Relaxed point defects in MgCdCu3In3Si4S16 (P-4)

Each is one defect in a periodic cell, named by the atoms that it adds and removes. Nearby atoms may have rearranged, and its site needn't be the most stable one. Unless it was free, the lattice is the bulk crystal's, which may come from another functional.

Si in place of one S atom (Cd4Cu12In12Mg4S63Si17, charge -2), loosely relaxed in r2SCAN:
112
Lattice="11.3265 0 0 0 11.3265 0 0 0 19.4887" pbc="T T T"
Cd 8.538 2.847 0.017
Mg 11.323 5.679 0.041
Cd 2.798 8.497 0.029
Cd 8.541 8.509 0.007
Mg 11.315 11.312 0.044
S 6.909 1.49 1.392
S 4.397 4.154 1.405
S 1.247 7.168 1.449
S 6.939 7.158 1.398
S 4.45 9.836 1.398
S 1.242 1.517 1.454
S 10.096 4.161 1.481
S 10.083 9.807 1.464
Si 5.665 2.827 2.486
Si 5.701 8.499 2.489
Si 0.022 2.846 2.602
Si 11.28 8.429 2.629
S 7.065 4.052 3.502
S 4.317 7.293 3.542
S 1.404 9.77 3.515
S 4.321 1.621 3.61
S 7.076 9.692 3.596
S 9.983 1.602 3.664
S 1.381 4.053 3.691
S 10.12 7.203 3.789
Cu 8.373 2.734 4.84
Cu 2.856 8.57 4.805
In 5.722 5.688 4.858
Cu 8.561 8.433 4.866
In 0.048 11.271 4.938
In 5.681 11.292 4.899
Cu 2.935 2.882 4.954
In 0.516 4.841 5.949
S 9.415 4.302 6.143
S 1.763 7.108 6.131
S 1.698 1.326 6.209
S 4.174 4.38 6.24
S 7.224 7.11 6.242
S 4.079 9.92 6.203
S 9.698 9.96 6.239
S 7.24 1.355 6.254
Si 8.501 0.007 7.332
Si 8.394 5.694 7.332
Si 2.892 11.286 7.332
Si 2.974 5.841 7.353
S 9.86 1.235 8.435
Si 1.338 4.626 8.373
S 9.802 6.873 8.436
S 4.392 7.056 8.445
S 1.475 10.112 8.428
S 7.12 10.125 8.433
S 4.242 1.141 8.453
S 7.046 4.505 8.497
In 2.688 2.836 9.494
Cu 0.018 0.028 9.74
In 8.463 2.868 9.709
In 2.827 8.467 9.729
In 8.46 8.491 9.732
Cu 11.225 5.648 9.769
Cu 5.608 5.698 9.83
Cu 5.677 11.291 9.786
S 4.376 4.15 11.016
S 10.094 9.876 11.039
S 1.222 1.428 11.107
S 6.877 1.465 11.065
S 10.032 4.199 11.131
S 1.17 7.127 11.056
S 6.885 7.135 11.132
S 4.42 9.873 11.1
Si 5.614 2.841 12.101
Si 11.307 2.806 12.123
Si 11.314 8.517 12.134
Si 5.647 8.511 12.171
S 4.27 1.619 13.241
S 1.342 4.041 13.227
S 6.992 4.035 13.235
S 9.944 7.302 13.242
S 1.356 9.727 13.241
S 9.928 1.616 13.254
S 4.273 7.29 13.261
S 7.016 9.728 13.27
In 11.314 0.015 14.533
Cu 2.809 2.843 14.535
Cu 8.462 2.836 14.539
In 5.646 5.657 14.536
In 11.31 5.659 14.521
Cu 2.805 8.508 14.548
In 5.645 0.03 14.551
Cu 8.483 8.503 14.554
S 9.69 4.289 15.839
S 1.592 7.041 15.847
S 1.6 1.386 15.855
S 7.274 1.381 15.876
S 4.021 4.295 15.857
S 7.268 7.031 15.856
S 4.028 9.965 15.856
S 9.711 9.956 15.855
Si 2.809 0.009 16.942
Si 2.807 5.673 16.942
Si 8.489 5.661 16.944
Si 8.497 11.325 16.947
S 9.834 1.238 18.038
S 4.146 1.266 18.012
S 1.469 4.427 18.024
S 7.169 4.407 18.039
S 4.139 6.924 18.024
S 9.831 6.9 18.021
S 1.49 10.092 18.04
S 7.171 10.056 18.01
Mg 5.667 0.002 19.429
Cd 2.791 2.834 19.472
Mg 5.651 5.672 19.469

Si in place of one S atom (Cd4Cu12In12Mg4S63Si17, charge -1, atomic moments summing to 0.4 μB), loosely relaxed in r2SCAN:
112
Lattice="11.3265 0 0 0 11.3265 0 0 0 19.4887" pbc="T T T"
Mg 0.012 0.007 0.017
Cd 2.844 2.831 0.002
Mg 0.011 5.673 0.005
Mg 5.68 5.676 -0.002
Cd 2.853 8.497 0.01
S 6.932 1.5 1.434
S 4.431 4.167 1.44
S 6.947 7.177 1.436
S 4.45 9.848 1.426
S 10.075 9.833 1.449
S 1.257 1.518 1.46
S 10.088 4.176 1.455
S 1.255 7.18 1.455
Si 5.691 2.839 2.526
Si 0.011 8.518 2.547
Si 5.702 8.52 2.518
Si 0.013 2.853 2.557
S 4.319 1.632 3.622
S 9.972 1.631 3.646
S 1.381 4.061 3.648
S 7.074 4.064 3.585
S 4.321 7.315 3.585
S 9.978 7.305 3.645
S 7.066 9.734 3.622
S 1.393 9.774 3.578
In 5.69 0.023 4.95
Cu 2.868 2.856 4.941
Cu 8.499 2.86 4.932
In 5.683 5.68 4.903
Cu 8.511 8.52 4.947
Cu 2.879 8.58 4.859
In 0.032 0.021 4.964
In 0.051 5.71 5
S 4.11 4.32 6.207
S 9.687 4.337 6.235
S 1.706 7.123 6.154
S 7.273 7.061 6.241
S 4.074 9.969 6.232
S 1.661 1.379 6.258
S 7.301 1.401 6.26
S 9.726 9.98 6.265
Si 2.815 5.656 7.305
Si 2.876 0.002 7.369
Si 8.51 0.025 7.359
Si 8.47 5.689 7.354
Si 1.209 4.477 8.41
S 7.114 4.454 8.442
S 4.232 6.889 8.403
S 1.47 10.111 8.428
S 7.11 10.14 8.424
S 4.231 1.181 8.475
S 9.881 1.227 8.465
S 9.816 6.921 8.455
In 2.721 2.876 9.613
In 2.817 8.439 9.705
Cu 0.03 0.009 9.777
In 8.479 2.837 9.764
Cu 5.616 5.644 9.752
Cu 11.166 5.626 9.79
In 8.439 8.517 9.751
Cu 5.65 11.295 9.784
S 1.166 7.085 11.025
S 1.237 1.4 11.149
S 6.885 1.43 11.077
S 4.438 4.156 11.056
S 6.858 7.107 11.066
S 4.412 9.832 11.065
S 10.099 9.857 11.055
S 10.025 4.174 11.183
Si 5.644 2.814 12.133
Si 5.637 8.473 12.147
Si 11.311 8.47 12.127
Si 11.317 2.773 12.159
S 4.285 1.592 13.249
S 1.359 4.018 13.243
S 4.274 7.252 13.246
S 9.943 7.261 13.238
S 1.365 9.669 13.232
S 7.012 9.687 13.245
S 9.936 1.582 13.277
S 7.023 4.012 13.254
Cu 2.821 2.809 14.547
In 5.656 5.634 14.534
In 11.32 5.636 14.529
Cu 8.483 8.476 14.544
In 0.004 11.293 14.529
In 5.655 11.317 14.549
Cu 8.48 2.808 14.559
Cu 2.819 8.469 14.551
S 1.607 1.349 15.859
S 7.273 1.356 15.877
S 4.036 4.272 15.863
S 9.705 4.269 15.859
S 1.602 7.017 15.862
S 7.271 7.016 15.857
S 4.035 9.933 15.862
S 9.709 9.927 15.857
Si 8.495 5.649 16.94
Si 2.826 5.651 16.947
Si 2.825 11.312 16.948
Si 8.504 11.307 16.942
S 4.159 1.247 18.022
S 9.837 1.231 18.031
S 1.498 4.405 18.045
S 7.17 4.406 18.043
S 4.16 6.903 18.033
S 9.838 6.9 18.017
S 7.17 10.058 18.025
S 1.501 10.07 18.054
Mg 5.686 0.015 19.458
Cd 8.527 2.832 19.483
Cd 8.528 8.494 19.466

Si in place of one Cu atom (Cd4Cu11In12Mg4S64Si17, charge +3), relaxed in r2SCAN:
112
Lattice="11.3265 0 0 0 11.3265 0 0 0 19.4887" pbc="T T T"
Mg 0.002 0 -0.002
Mg 5.664 0.002 0.016
Cd 8.48 2.837 0.001
Cd 2.847 8.49 0.001
S 1.258 7.151 1.45
S 1.264 1.498 1.455
S 6.922 1.49 1.482
S 4.417 4.165 1.475
S 10.067 4.177 1.451
S 6.909 7.161 1.474
S 4.406 9.839 1.48
S 10.063 9.829 1.453
Si 0.003 2.84 2.502
Si 5.672 2.831 2.545
Si 5.655 8.497 2.542
Si 11.323 8.488 2.502
S 9.934 1.63 3.599
S 1.382 4.047 3.614
S 9.946 7.279 3.615
S 1.391 9.699 3.599
S 4.294 1.635 3.687
S 7.054 4.033 3.656
S 4.279 7.294 3.659
S 7.03 9.691 3.69
In 0 0.002 4.8
In 5.662 0.003 4.939
Cu 8.522 2.834 4.942
Cu 2.812 2.857 4.944
In 0.001 5.662 4.877
In 5.667 5.66 4.898
Cu 2.805 8.494 4.94
Cu 8.517 8.472 4.943
S 1.525 1.427 6.258
S 7.373 1.351 6.302
S 4.036 4.312 6.268
S 9.761 4.26 6.27
S 7.291 7.018 6.267
S 1.566 7.068 6.269
S 9.804 9.899 6.257
S 3.956 9.974 6.301
Si 2.809 0.12 7.277
Si 8.519 5.631 7.302
Si 2.807 5.697 7.303
Si 8.521 11.206 7.276
S 4.219 1.215 8.42
S 7.113 4.439 8.409
S 1.432 4.476 8.423
S 4.216 6.889 8.407
S 9.896 6.852 8.42
S 7.113 10.112 8.421
S 9.929 1.148 8.535
S 1.402 10.18 8.536
In 2.949 2.951 9.599
In 8.384 8.376 9.601
Si 0.003 0.002 9.74
Cu 5.666 0.001 9.737
Cu 0.001 5.665 9.749
Cu 5.665 5.667 9.736
In 8.38 2.941 9.884
In 2.952 8.385 9.885
S 1.147 1.398 10.95
S 10.184 9.931 10.95
S 6.853 1.435 11.069
S 4.437 4.221 11.083
S 10.108 4.218 11.071
S 1.221 7.112 11.07
S 6.894 7.109 11.084
S 4.478 9.895 11.069
Si 5.629 2.811 12.182
Si 11.206 2.804 12.204
Si 0.123 8.524 12.205
Si 5.7 8.518 12.183
S 9.901 1.525 13.232
S 4.26 1.568 13.217
S 1.355 3.948 13.181
S 7.016 4.035 13.223
S 4.314 7.292 13.223
S 9.974 7.379 13.181
S 1.428 9.804 13.231
S 7.071 9.76 13.218
Cu 2.833 2.803 14.542
Cu 8.473 2.812 14.539
In 0.002 5.665 14.531
Cu 2.856 8.515 14.539
Cu 8.497 8.524 14.543
In 5.661 -0.001 14.606
In 5.663 5.663 14.59
In 0.002 0.001 14.687
S 4.035 4.272 15.83
S 9.699 4.299 15.792
S 1.63 7.03 15.795
S 7.294 7.053 15.829
S 1.627 1.395 15.892
S 7.278 1.38 15.871
S 4.05 9.945 15.874
S 9.702 9.935 15.891
Si 2.827 5.652 16.935
Si 8.502 5.674 16.936
Si 8.489 0.005 16.982
Si 2.841 11.324 16.981
S 4.176 1.258 18.036
S 9.83 1.265 18.032
S 1.488 4.405 18.003
S 7.168 4.419 18.004
S 4.16 6.909 18.005
S 9.841 6.922 18.004
S 1.5 10.064 18.03
S 7.152 10.071 18.036
Cd 2.836 2.848 19.482
Mg 0 5.662 19.471
Mg 5.662 5.662 19.482
Cd 8.491 8.479 19.482

Si in place of one Cu atom (Cd4Cu11In12Mg4S64Si17, charge +2, atomic moments summing to 0.6 μB), loosely relaxed in r2SCAN:
112
Lattice="11.3265 0 0 0 11.3265 0 0 0 19.4887" pbc="T T T"
Mg 0.001 -0.001 0.001
Mg 5.665 5.663 0.016
S 1.268 1.501 1.445
S 10.072 4.167 1.442
S 1.258 7.157 1.44
S 10.061 9.824 1.448
S 6.918 1.48 1.473
S 4.421 4.155 1.485
S 6.907 7.173 1.485
S 4.411 9.847 1.472
Si 0.004 2.834 2.505
Si -0.001 8.489 2.503
Si 5.674 2.815 2.555
Si 5.655 8.514 2.555
S 9.943 1.613 3.592
S 1.378 4.046 3.611
S 9.948 7.282 3.609
S 1.383 9.715 3.591
S 4.302 1.622 3.698
S 7.056 4.016 3.657
S 4.272 7.312 3.657
S 7.027 9.706 3.698
In 0.002 0.002 4.846
Cu 8.523 2.804 4.942
Cu 2.811 2.852 4.941
In -0.001 5.666 4.885
In 5.664 5.663 4.882
Cu 2.804 8.524 4.941
Cu 8.517 8.475 4.941
In 5.663 0 4.995
S 9.76 4.243 6.246
S 4.033 4.332 6.242
S 7.293 6.996 6.243
S 1.57 7.083 6.246
S 7.386 1.333 6.321
S 1.525 1.439 6.266
S 9.802 9.892 6.264
S 3.942 9.993 6.322
Si 2.792 0.133 7.325
Si 8.517 5.61 7.288
Si 2.813 5.718 7.291
Si 8.535 11.195 7.327
S 4.221 1.253 8.417
S 7.129 4.417 8.409
S 1.456 4.489 8.391
S 9.873 6.839 8.39
S 4.202 6.912 8.41
S 7.106 10.075 8.419
S 9.941 1.1 8.571
S 1.388 10.227 8.572
In 2.986 3.024 9.641
In 8.343 8.304 9.641
Cu 5.663 0.001 9.719
Cu 0.002 5.665 9.705
Cu 5.666 5.665 9.689
In 8.451 2.893 9.844
In 2.878 8.435 9.845
Si 0.001 0.001 9.962
S 1.318 1.6 10.942
S 10.011 9.729 10.942
S 6.864 1.447 11.051
S 10.127 4.238 11.055
S 4.496 4.272 11.102
S 1.203 7.091 11.056
S 6.834 7.057 11.104
S 4.464 9.882 11.053
Si 5.667 2.83 12.174
Si 11.316 2.871 12.164
Si 0.013 8.458 12.164
Si 5.661 8.498 12.174
S 4.285 1.601 13.218
S 9.979 1.576 13.172
S 1.385 4.042 13.227
S 7.05 4.03 13.248
S 4.278 7.298 13.248
S 9.945 7.287 13.226
S 7.044 9.727 13.218
S 1.351 9.753 13.172
Cu 2.846 2.82 14.542
Cu 8.528 2.797 14.522
Cu 2.8 8.53 14.522
Cu 8.484 8.508 14.542
In 0.002 0 14.617
In 5.664 0 14.575
In 0.001 5.665 14.588
In 5.665 5.664 14.564
S 7.302 1.369 15.839
S 4.041 4.292 15.84
S 9.707 4.275 15.842
S 7.288 7.037 15.84
S 1.622 7.053 15.843
S 4.026 9.958 15.84
S 1.619 1.391 15.861
S 9.709 9.937 15.861
Si 2.839 5.672 16.946
Si 8.49 5.656 16.944
Si 2.836 0.009 16.959
Si 8.493 11.319 16.96
S 9.825 1.247 18.03
S 4.178 1.262 18.018
S 1.504 4.415 18.014
S 7.153 4.41 18.024
S 4.176 6.918 18.024
S 9.824 6.912 18.014
S 1.503 10.08 18.029
S 7.15 10.065 18.019
Mg 5.665 0.001 19.487
Cd 2.847 2.846 19.479
Cd 8.48 2.826 19.486
Mg 0.001 5.663 19.47
Cd 2.848 8.502 19.485
Cd 8.482 8.481 19.48

Si in place of one Mg atom (Cd4Cu12In12Mg3S64Si17, charge +2), relaxed in r2SCAN:
112
Lattice="11.3265 0 0 0 11.3265 0 0 0 19.4887" pbc="T T T"
Si 0.001 0 0.001
Mg 0 5.663 0.036
Mg 5.663 5.664 0.005
Cd 8.417 2.868 0.054
Cd 2.909 8.458 0.057
S 1.106 1.388 1.243
S 10.223 9.938 1.243
S 6.888 1.474 1.445
S 4.437 9.854 1.447
S 4.388 4.167 1.468
S 10.032 4.155 1.463
S 1.293 7.172 1.465
S 6.937 7.16 1.469
Si 5.635 2.809 2.545
Si 11.191 2.762 2.541
Si 5.691 8.518 2.546
Si 0.134 8.565 2.545
S 1.341 3.905 3.541
S 9.983 7.42 3.542
S 9.888 1.514 3.622
S 4.262 1.579 3.609
S 7.016 4.021 3.617
S 4.311 7.306 3.618
S 7.065 9.748 3.61
S 1.441 9.813 3.622
In -0.001 5.663 4.847
Cu 2.823 2.799 4.929
Cu 8.475 2.806 4.932
In 5.664 5.663 4.946
Cu 2.852 8.52 4.932
Cu 8.502 8.527 4.93
In 0 -0.001 5.048
In 5.663 0 4.968
S 4.035 4.278 6.217
S 9.71 4.311 6.172
S 1.616 7.016 6.171
S 7.29 7.049 6.218
S 1.617 1.387 6.292
S 7.27 1.375 6.272
S 9.709 9.938 6.293
S 4.056 9.951 6.271
Si 2.819 5.65 7.313
Si 8.508 5.677 7.314
Si 8.485 0.001 7.371
Si 2.842 11.325 7.371
S 4.217 1.221 8.442
S 9.865 1.224 8.439
S 1.448 4.441 8.41
S 7.132 4.463 8.407
S 4.194 6.864 8.406
S 9.879 6.886 8.409
S 1.462 10.102 8.438
S 7.109 10.106 8.443
Cu 0 -0.001 9.742
In 2.839 2.847 9.74
In 8.48 2.84 9.747
Cu 0 5.663 9.722
Cu 5.662 5.663 9.741
In 2.847 8.486 9.746
In 8.488 8.479 9.74
Cu 5.663 0 9.761
S 10.102 4.221 11.049
S 1.225 7.105 11.048
S 6.888 1.447 11.08
S 1.225 1.462 11.052
S 4.459 4.197 11.082
S 6.867 7.13 11.081
S 4.439 9.879 11.079
S 10.101 9.865 11.052
Si -0.001 2.843 12.114
Si 0.001 8.483 12.112
Si 5.676 2.819 12.168
Si 5.651 8.507 12.168
S 9.94 1.62 13.201
S 1.371 4.055 13.221
S 9.956 7.272 13.221
S 1.386 9.705 13.2
S 4.313 1.62 13.318
S 7.046 4.034 13.271
S 4.28 7.293 13.272
S 7.016 9.707 13.318
In 0.001 0 14.441
In 0 5.663 14.524
In 5.664 5.664 14.542
In 5.664 0 14.637
Cu 8.525 2.827 14.555
Cu 2.805 2.852 14.552
Cu 2.802 8.5 14.556
Cu 8.522 8.475 14.551
S 7.415 1.346 15.947
S 1.512 1.441 15.869
S 4.025 4.309 15.872
S 9.747 4.26 15.88
S 7.303 7.019 15.871
S 1.579 7.067 15.882
S 9.815 9.886 15.868
S 3.914 9.979 15.948
Si 2.764 0.132 16.937
Si 8.516 5.637 16.939
Si 2.811 5.69 16.94
Si 8.563 11.194 16.938
S 4.152 1.29 18.022
S 1.473 4.438 18.041
S 7.16 4.394 18.024
S 4.167 6.934 18.024
S 9.853 6.889 18.042
S 7.175 10.036 18.023
S 9.939 1.1 18.244
S 1.39 10.226 18.245
Cd 2.87 2.909 19.428
Cd 8.458 8.417 19.43
Mg 5.663 -0.001 19.452

Si in place of one Mg atom (Cd4Cu12In12Mg3S64Si17, charge +1, atomic moments summing to 0.6 μB), loosely relaxed in r2SCAN:
112
Lattice="11.3265 0 0 0 11.3265 0 0 0 19.4887" pbc="T T T"
Si 11.32 0.02 0.019
Cd 8.467 2.839 0.025
Mg -0.001 5.663 0.036
Mg 5.665 5.665 -0.002
Cd 2.861 8.484 0.032
S 1.193 1.457 1.347
S 10.167 9.865 1.337
S 6.896 1.48 1.435
S 4.432 9.846 1.438
S 10.057 4.15 1.467
S 4.408 4.171 1.466
S 1.278 7.164 1.471
S 6.926 7.159 1.463
Si 5.651 2.812 2.539
Si 5.681 8.513 2.539
Si 11.271 2.796 2.551
Si 0.064 8.519 2.553
S 4.273 1.592 3.614
S 9.932 1.556 3.625
S 1.36 3.976 3.594
S 7.028 4.018 3.627
S 4.303 7.306 3.625
S 9.971 7.345 3.597
S 7.057 9.734 3.615
S 1.399 9.762 3.629
Cu 2.831 2.806 4.934
Cu 8.493 2.81 4.938
In 0 5.66 4.918
In 5.665 5.662 4.931
Cu 2.842 8.512 4.94
Cu 8.5 8.519 4.934
In 5.665 -0.001 4.952
In 0.002 11.324 5.014
S 4.044 4.287 6.227
S 9.708 4.282 6.23
S 1.621 7.038 6.226
S 7.286 7.037 6.226
S 1.617 1.385 6.282
S 7.274 1.368 6.265
S 9.712 9.939 6.284
S 4.054 9.96 6.266
Si 2.832 5.662 7.323
Si 8.496 5.662 7.323
Si 2.841 0.005 7.364
Si 8.486 11.321 7.362
S 4.216 1.221 8.443
S 9.86 1.215 8.441
S 1.462 4.447 8.416
S 7.118 4.452 8.417
S 4.209 6.871 8.419
S 9.866 6.878 8.417
S 1.467 10.109 8.441
S 7.112 10.104 8.443
Cu 0.001 0 9.743
In 2.84 2.846 9.742
In 8.48 2.837 9.743
Cu 0.002 5.663 9.718
Cu 5.667 5.662 9.742
In 2.846 8.486 9.744
In 8.486 8.479 9.743
Cu 5.664 -0.001 9.76
S 1.219 1.467 11.049
S 10.101 4.219 11.042
S 1.225 7.107 11.046
S 10.105 9.861 11.049
S 6.88 1.457 11.072
S 4.451 4.211 11.073
S 6.874 7.118 11.076
S 4.444 9.871 11.072
Si 11.32 2.844 12.117
Si 0.004 8.484 12.116
Si 5.662 2.829 12.157
Si 5.66 8.499 12.159
S 9.942 1.62 13.203
S 1.364 4.055 13.222
S 9.961 7.274 13.222
S 1.382 9.708 13.202
S 4.289 1.621 13.266
S 7.034 4.036 13.264
S 4.287 7.291 13.265
S 7.03 9.708 13.27
In 11.324 0 14.469
Cu 2.814 2.844 14.542
In 11.324 5.664 14.538
Cu 8.507 8.482 14.541
Cu 8.516 2.823 14.551
In 5.662 5.665 14.553
Cu 2.805 8.503 14.552
In 5.654 11.325 14.587
S 1.548 1.412 15.856
S 7.35 1.354 15.898
S 4.022 4.306 15.865
S 9.735 4.264 15.873
S 7.302 7.022 15.867
S 1.588 7.062 15.874
S 9.772 9.917 15.852
S 3.957 9.974 15.911
Si 2.784 0.08 16.937
Si 8.514 5.642 16.945
Si 2.811 5.685 16.944
Si 8.532 11.256 16.924
S 4.15 1.281 18.019
S 1.481 4.433 18.043
S 7.168 4.398 18.033
S 4.156 6.929 18.033
S 9.845 6.894 18.042
S 7.178 10.052 18.018
S 9.891 1.156 18.131
S 1.425 10.194 18.171
Mg 5.662 0 19.444
Cd 2.86 2.888 19.458
Cd 8.475 8.447 19.457

Si in place of one Cd atom (Cd3Cu12In12Mg4S64Si17, charge +2), relaxed in r2SCAN:
112
Lattice="11.3265 0 0 0 11.3265 0 0 0 19.4887" pbc="T T T"
Si 2.83 2.832 0.002
Cd 8.494 2.832 0.024
Mg 0.01 5.684 0.026
Cd 8.494 8.495 0.004
Mg 5.652 11.304 0.028
S 1.419 1.731 1.226
S 4.245 3.927 1.228
S 6.904 7.128 1.449
S 1.268 7.182 1.441
S 4.393 9.808 1.442
S 10.085 9.861 1.45
S 6.917 1.445 1.46
S 10.068 4.221 1.46
Si 5.6 2.676 2.546
Si 0.063 2.986 2.539
Si 0.017 8.525 2.532
Si 5.645 8.465 2.532
S 10.089 1.627 3.507
S 6.904 4.039 3.506
S 4.215 1.535 3.638
S 1.443 4.124 3.639
S 4.26 7.243 3.6
S 9.97 7.306 3.612
S 1.404 9.746 3.6
S 7.017 9.682 3.614
Cu 8.495 2.829 4.794
Cu 2.832 8.494 4.922
Cu 8.494 8.493 4.924
Cu 2.83 2.831 4.958
In 5.632 5.67 4.974
In 11.321 5.717 4.983
In 0.03 11.317 4.974
In 5.667 11.274 4.982
S 7.319 1.373 6.171
S 9.67 4.288 6.169
S 7.272 7.036 6.232
S 9.717 9.952 6.232
S 1.615 1.384 6.273
S 4.047 4.277 6.273
S 1.628 7.056 6.27
S 4.034 9.933 6.269
Si 8.508 0.009 7.325
Si 8.48 5.652 7.325
Si 2.833 -0.001 7.361
Si 2.829 5.662 7.361
S 4.217 1.215 8.431
S 9.875 1.226 8.416
S 1.446 4.446 8.431
S 7.114 4.435 8.416
S 4.211 6.878 8.435
S 9.859 6.868 8.409
S 1.451 10.11 8.434
S 7.129 10.121 8.411
In 2.831 2.831 9.742
In 8.494 2.83 9.739
Cu 5.677 5.665 9.742
Cu 11.322 5.675 9.74
In 2.831 8.494 9.745
In 8.494 8.494 9.741
Cu 5.667 11.314 9.74
Cu 11.313 11.323 9.743
S 1.216 1.446 11.058
S 6.882 1.449 11.053
S 4.446 4.216 11.057
S 10.106 4.212 11.055
S 1.228 7.112 11.072
S 6.87 7.129 11.077
S 4.433 9.877 11.07
S 10.117 9.861 11.077
Si 5.665 2.832 12.122
Si 11.324 2.83 12.122
Si 0.011 8.482 12.156
Si 5.65 8.509 12.156
S 4.28 1.618 13.216
S 9.935 1.63 13.224
S 1.381 4.046 13.216
S 7.054 4.033 13.222
S 4.289 7.32 13.317
S 9.957 7.277 13.258
S 1.373 9.67 13.317
S 7.033 9.714 13.256
In 5.67 0.029 14.513
Cu 2.83 2.832 14.524
In 11.318 5.633 14.516
In 5.716 5.668 14.505
In 11.274 11.321 14.506
Cu 8.493 2.831 14.564
Cu 8.494 8.496 14.557
Cu 2.83 8.494 14.687
S 4.127 4.216 15.85
S 1.535 1.449 15.851
S 7.24 1.403 15.889
S 9.746 4.26 15.889
S 7.304 7.022 15.876
S 9.684 9.969 15.877
S 1.622 6.906 15.984
S 4.041 10.084 15.983
Si 2.677 0.062 16.938
Si 2.986 5.602 16.94
Si 8.466 0.018 16.953
Si 8.522 5.647 16.952
S 9.808 1.27 18.044
S 7.181 4.394 18.045
S 4.219 6.919 18.026
S 9.855 6.903 18.043
S 1.446 10.073 18.028
S 7.133 10.087 18.042
S 3.922 1.418 18.262
S 1.738 4.245 18.261
Mg 11.303 0.009 19.459
Mg 5.684 5.653 19.46
Cd 2.832 8.495 19.46

Si in place of one Cd atom (Cd3Cu12In12Mg4S64Si17, charge +1, atomic moments summing to 0.6 μB), loosely relaxed in r2SCAN:
112
Lattice="11.3265 0 0 0 11.3265 0 0 0 19.4887" pbc="T T T"
Mg 5.645 0.019 0.031
Cd 8.492 2.833 0.011
Si 2.766 2.852 0.07
S 4.404 4.001 1.299
S 1.295 1.538 1.352
S 10.087 4.173 1.449
S 6.907 7.137 1.447
S 1.256 7.168 1.433
S 4.404 9.812 1.444
S 6.957 1.451 1.476
S 10.061 9.831 1.461
Si 5.679 2.755 2.545
Si 0.029 2.869 2.533
Si 0.005 8.498 2.53
Si 5.653 8.472 2.532
S 4.284 1.587 3.633
S 10.008 1.616 3.592
S 7.006 4.042 3.594
S 1.412 4.055 3.618
S 4.275 7.25 3.611
S 9.965 7.279 3.621
S 1.385 9.716 3.613
S 7.027 9.684 3.623
Cu 2.843 2.824 4.945
Cu 8.506 2.829 4.895
In 0.01 5.671 4.948
Cu 2.835 8.487 4.927
Cu 8.501 8.485 4.931
In 5.656 5.664 4.959
In 0.017 11.311 4.959
In 5.67 11.293 4.962
S 7.298 1.367 6.225
S 9.706 4.289 6.23
S 7.28 7.036 6.249
S 9.714 9.946 6.248
S 1.619 1.374 6.26
S 4.051 4.282 6.265
S 1.622 7.038 6.257
S 4.042 9.938 6.263
Si 8.497 5.662 7.339
Si 8.502 11.324 7.34
Si 2.833 5.662 7.351
Si 2.833 11.323 7.352
S 4.21 1.214 8.431
S 9.873 1.217 8.425
S 1.454 4.448 8.433
S 7.123 4.446 8.426
S 4.21 6.881 8.43
S 9.869 6.881 8.426
S 1.454 10.107 8.432
S 7.126 10.109 8.427
In 2.831 2.831 9.74
In 8.497 2.831 9.737
Cu 0.002 5.675 9.741
Cu 5.673 5.67 9.74
In 2.832 8.494 9.74
In 8.497 8.494 9.747
Cu 5.667 11.32 9.736
Cu 11.322 11.322 9.742
S 6.882 1.455 11.05
S 10.106 4.214 11.048
S 1.215 1.454 11.055
S 4.446 4.215 11.05
S 1.226 7.122 11.067
S 6.876 7.127 11.07
S 4.438 9.876 11.058
S 10.112 9.87 11.068
Si 5.665 2.836 12.123
Si 11.321 2.835 12.125
Si 0.008 8.496 12.148
Si 5.656 8.507 12.145
S 4.283 1.62 13.214
S 9.938 1.629 13.224
S 1.373 4.05 13.217
S 7.044 4.044 13.22
S 9.955 7.285 13.241
S 7.029 9.72 13.244
S 4.289 7.317 13.282
S 1.372 9.702 13.275
In 5.663 0.025 14.526
In 11.289 0.002 14.525
Cu 2.831 2.836 14.525
In 0 5.658 14.525
In 5.692 5.672 14.518
Cu 8.49 8.498 14.546
Cu 8.491 2.839 14.554
Cu 2.847 8.531 14.622
S 4.087 4.261 15.839
S 1.565 1.425 15.85
S 7.247 1.401 15.877
S 9.737 4.278 15.87
S 1.629 6.994 15.897
S 7.296 7.03 15.865
S 9.68 9.968 15.865
S 4.038 10.059 15.95
Si 2.907 5.642 16.926
Si 8.514 5.655 16.947
Si 8.466 0.017 16.951
Si 2.72 0.055 16.969
S 9.811 1.262 18.033
S 7.177 4.403 18.03
S 4.191 6.924 18.016
S 9.844 6.905 18.041
S 1.446 10.059 18.017
S 7.129 10.102 18.048
S 1.641 4.329 18.119
S 3.934 1.374 18.255
Mg 0.018 5.654 19.486
Mg 5.679 5.664 19.454
Cd 2.829 8.498 19.464
Cd 8.481 8.494 19.482
Mg 11.279 11.299 19.464
